Relaxed surfaces of CaCO3 (R-3c)

Miller indices refer to the conventional cell with roughly a = 5.0 Å, c = 16.9 Å. A slab's termination, or an adsorbate's site, needn't be the most stable one. Unless it was free, the lattice is the bulk crystal's, which may come from another functional.

A (10-14) slab (8 C, 8 Ca and 24 O atoms), relaxed in r2SCAN+rVV10:
40
Lattice="4.9862 0 0 0 8.0356 0 0 0 25.6111" pbc="T T F"
O 1.04 2.315 7.702
O 3.946 6.333 7.702
O 3.826 2.616 8.095
O 1.16 6.634 8.095
Ca 2.509 0.6 8.324
C 0.079 2.899 8.3
Ca 2.478 4.617 8.324
C 4.907 6.917 8.3
O 0.363 3.874 9.12
O 4.623 7.892 9.12
O 2.027 1.115 10.511
O 2.959 5.133 10.511
C 2.488 2.021 11.298
C 2.498 6.039 11.298
Ca 0.019 0.195 11.369
O 3.755 2.193 11.412
Ca 4.967 4.213 11.369
O 1.231 6.211 11.412
O 1.675 2.722 12.007
O 3.311 6.74 12.007
O 0.818 0.371 13.604
O 4.168 4.389 13.604
O 3.724 0.901 14.199
Ca 2.474 2.899 14.242
O 1.262 4.919 14.199
Ca 2.512 6.917 14.242
C 0.005 1.073 14.313
C 4.981 5.091 14.313
O 0.466 1.979 15.1
O 4.52 5.997 15.1
O 2.856 3.237 16.491
O 2.13 7.255 16.491
C 2.414 0.195 17.311
Ca 4.971 2.494 17.287
C 2.572 4.213 17.311
Ca 0.016 6.512 17.287
O 3.653 0.478 17.516
O 1.333 4.496 17.516
O 1.453 0.779 17.909
O 3.533 4.797 17.909

A (10-17) slab (20 C, 20 Ca and 60 O atoms), relaxed in r2SCAN+rVV10 with the first 34 atoms held:
100
Lattice="9.9724 0 0 -2.4931 11.5301 0 0 0 25.5503" pbc="T T F"
C 2.493 1.939 11.201
O 3.779 1.939 11.201
C 7.479 1.939 11.201
O 8.766 1.939 11.201
Ca 0 0 11.725
Ca 4.986 0 11.725
O 1.85 2.913 11.742
O 6.836 2.913 11.742
O 0.643 8.617 11.709
O 5.629 8.617 11.709
O -1.286 9.591 12.25
C 0 9.591 12.25
O 3.7 9.591 12.25
C 4.986 9.591 12.25
O -0.643 4.739 12.758
O 4.343 4.739 12.758
Ca 2.493 7.652 12.775
Ca 7.479 7.652 12.775
O 0.643 10.564 12.792
O 5.629 10.564 12.792
C 0 5.713 13.3
O 1.286 5.713 13.3
C 4.986 5.713 13.3
O 6.273 5.713 13.3
O 0.643 0.861 13.808
O 5.629 0.861 13.808
Ca 2.493 3.773 13.825
Ca 7.479 3.773 13.825
O -0.643 6.686 13.842
O 4.343 6.686 13.842
C 0 1.834 14.35
O 3.7 1.834 14.35
C 4.986 1.834 14.35
O 8.686 1.834 14.35
O 1.127 1.333 7.558
O 3.772 1.123 7.652
O 5.986 0.932 7.762
C 4.948 1.58 7.988
Ca 2.675 3.082 7.952
O 8.946 1.586 8.137
C 0.147 2.002 8.087
O 6.391 9.131 8.428
O 4.938 2.769 8.529
O 0.491 3.175 8.575
O -1.332 9.175 8.585
Ca -0.177 11.239 8.694
Ca 5.14 11.381 8.718
O 1.719 8.57 8.757
C 7.473 9.64 8.863
C 2.397 9.534 9.233
O 3.691 9.52 9.215
O 3.16 4.808 9.5
O 8.491 5.389 9.648
O 7.405 10.73 9.567
Ca -0.091 7.546 9.698
Ca 5.091 7.719 9.699
O 1.789 10.56 9.75
O 6.259 5.643 9.822
C 7.466 6.046 9.997
O 1.297 5.78 10.248
C 2.574 5.753 10.157
O 7.643 7.226 10.523
O 1.852 0.983 10.626
Ca 5.049 3.827 10.574
Ca -0.054 3.879 10.641
O 6.85 0.946 10.683
O 3.282 6.663 10.728
O 6.69 8.64 14.823
O 0.641 2.791 14.925
O 5.615 2.827 14.868
Ca 0.054 11.425 14.909
O 2.329 8.077 15.028
Ca 4.923 11.477 14.976
O -1.297 9.524 15.302
C 7.398 9.551 15.393
C 2.506 9.258 15.553
O 3.713 9.66 15.728
O 8.183 4.743 15.801
Ca 4.882 7.584 15.852
Ca 0.091 7.757 15.852
O 1.481 9.915 15.903
O 2.567 4.573 15.983
O 6.812 10.496 16.051
O 6.282 5.783 16.336
C 7.576 5.769 16.318
C 2.499 5.664 16.688
Ca 4.832 3.922 16.832
O 8.254 6.733 16.793
Ca 0.177 4.065 16.856
O 2.002 0.599 16.975
O 7.528 1.004 17.021
O 1.332 6.129 16.965
O 3.581 6.173 17.122
O 3.519 2.187 17.413
C 2.346 1.772 17.464
Ca 9.79 0.691 17.598
C 7.517 2.194 17.562
O 6.479 2.842 17.788
O 8.694 2.651 17.898
O 1.366 2.441 17.993

A (0001) slab (12 C, 12 Ca and 36 O atoms), relaxed in r2SCAN+rVV10:
60
Lattice="4.9862 0 0 0 8.6363 0 0 0 31.8366" pbc="T T F"
O 2.527 7.862 7.196
Ca 4.861 8.31 7.733
C 2.449 7.073 8.206
O 1.293 6.695 8.625
O 4.016 1.887 8.681
O 1.128 1.24 8.782
O 3.532 6.707 8.803
C 0.248 2.177 8.986
O 0.62 3.283 9.498
Ca 0.051 5.549 10.177
Ca 2.546 1.769 10.455
O 1.378 0.057 11.614
O 3.781 4.261 11.635
O 4.48 7.491 11.559
C 0.092 8.623 11.629
O 4.389 1.08 11.72
O 1.856 5.396 11.689
C 2.507 4.306 11.836
O 1.92 3.209 12.151
Ca 2.549 7.22 12.999
Ca 4.906 2.862 13.212
O 3.69 5.703 14.396
C 4.98 5.77 14.428
O 0.585 6.91 14.372
O 3.082 0.251 14.531
O 0.672 4.68 14.507
C 2.5 1.395 14.614
O 1.219 1.479 14.587
O 3.217 2.454 14.736
Ca 0 0 15.918
Ca 2.493 4.318 15.918
O 1.769 6.182 17.1
C 2.486 7.241 17.223
O 3.767 7.158 17.25
O 4.315 3.956 17.33
O 1.904 8.385 17.305
C 0.006 2.866 17.408
O 1.296 2.933 17.44
O 4.401 1.727 17.465
Ca 0.08 5.774 18.625
Ca 2.438 1.416 18.838
O 3.066 5.427 19.686
C 2.479 4.33 20.001
O 3.131 3.24 20.148
O 0.597 7.556 20.116
C 4.894 0.013 20.208
O 1.205 4.376 20.201
O 3.608 8.579 20.223
O 0.506 1.145 20.278
Ca 2.44 6.867 21.382
Ca 4.935 3.087 21.659
O 4.366 5.354 22.338
C 4.739 6.459 22.851
O 1.455 1.93 23.034
O 3.858 7.397 23.054
O 3.693 1.941 23.212
O 0.97 6.749 23.156
C 2.537 1.563 23.631
Ca 0.125 0.327 24.104
O 2.46 0.774 24.641

A (10-14) slab (12 C, 12 Ca and 36 O atoms), relaxed in r2SCAN+rVV10 with the first 20 atoms held:
60
Lattice="4.9862 0 0 0 8.0356 0 0 0 31.6357" pbc="T T F"
O 0.643 0.287 13.535
O 4.343 4.305 13.535
C 0 1.085 14.312
O 3.7 1.085 14.312
Ca 2.493 3.094 14.312
C 0 5.103 14.312
O 1.286 5.103 14.312
Ca 2.493 7.112 14.312
O 0.643 1.883 15.089
O 4.343 5.901 15.089
O 3.136 3.381 16.547
O 1.85 7.399 16.547
C 2.493 0.161 17.324
O 3.779 0.161 17.324
Ca 0 2.17 17.324
O 1.207 4.179 17.324
C 2.493 4.179 17.324
Ca 0 6.188 17.324
O 1.85 0.959 18.101
O 3.136 4.977 18.101
O 0.868 2.201 7.587
O 4.119 6.219 7.587
O 3.747 2.746 8.13
O 1.24 6.763 8.13
C 0.041 2.897 8.247
C 4.945 6.915 8.247
Ca 2.481 0.749 8.315
Ca 2.505 4.767 8.315
O 0.477 3.825 9.053
O 4.509 7.843 9.053
O 1.909 1.181 10.515
O 3.077 5.199 10.515
Ca 4.98 0.05 11.297
C 2.504 2.011 11.3
O 3.787 2.065 11.321
Ca 0.006 4.068 11.297
C 2.482 6.029 11.3
O 1.2 6.083 11.321
O 1.813 2.777 12.067
O 3.174 6.795 12.067
O 4.306 2.487 19.569
O 0.681 6.505 19.569
Ca 2.499 1.196 20.338
O 1.294 3.199 20.314
C 0.011 3.253 20.336
Ca 2.487 5.214 20.338
O 3.693 7.217 20.314
C 4.975 7.27 20.336
O 0.584 0.065 21.121
O 4.402 4.083 21.121
O 2.971 1.439 22.582
O 2.016 5.457 22.582
Ca 0.012 0.497 23.321
Ca 4.974 4.515 23.321
C 2.534 2.367 23.389
C 2.452 6.385 23.389
O 1.254 2.519 23.506
O 3.733 6.536 23.506
O 3.361 3.063 24.049
O 1.626 7.081 24.049
